Relaxed point defects in SnTe5Ag2Ba8 (I4/mmm)

Each is one defect in a periodic cell, named by the atoms that it adds and removes. Nearby atoms may have rearranged, and its site needn't be the most stable one. Unless it was free, the lattice is the bulk crystal's, which may come from another functional.

One Ag vacancy (Ag5Ba24Sn3Te15, net moment 0.9 μB), relaxed in r2SCAN+rVV10:
47
Lattice="-9.8807 0 0 0 9.8807 0 14.821 -14.821 -21.0733" pbc="T T T"
Te 7.406 -12.346 -17.566
Te 12.355 -12.346 -17.566
Ba 4.94 -9.881 -17.574
Te 7.406 -7.415 -17.566
Te 12.355 -7.415 -17.566
Ba 4.94 -4.94 -17.596
Ba 9.881 -4.94 -17.586
Ba 9.881 -9.881 -17.524
Ag 4.94 -9.881 -14.053
Te 4.94 -4.94 -14.052
Ag 9.881 -4.94 -14.061
Sn 9.881 -9.881 -14.049
Ba 2.427 -7.456 -14.049
Ba 7.454 -7.456 -14.049
Ba 2.427 -2.425 -14.049
Ba 7.454 -2.425 -14.049
Ba 0 0 -10.566
Te 2.47 -7.411 -10.537
Te 7.411 -7.411 -10.537
Ba 0 -4.94 -10.535
Ba 4.94 -4.94 -10.507
Te 2.47 -2.47 -10.537
Te 7.411 -2.47 -10.537
Ba 4.94 0 -10.539
Sn 4.94 -4.94 -7.024
Ba -2.513 -2.515 -7.024
Ba 2.513 -2.515 -7.024
Ag -4.94 0 -7.012
Te 0 0 -7.021
Ba -2.513 2.515 -7.024
Ba 2.513 2.515 -7.024
Ag 0 4.94 -7.02
Ba -4.94 0 -3.487
Ba 0 0 -3.477
Te -2.466 2.475 -3.507
Te 2.466 2.475 -3.507
Ba -4.94 4.94 -3.549
Ba 0 4.94 -3.499
Te -2.466 7.406 -3.507
Te 2.466 7.406 -3.507
Ag -4.94 0 0
Sn 0 0 0
Ba -7.472 2.446 0
Ba -2.409 2.446 0
Te -4.94 4.94 0
Ba -7.472 7.434 0
Ba -2.409 7.434 0
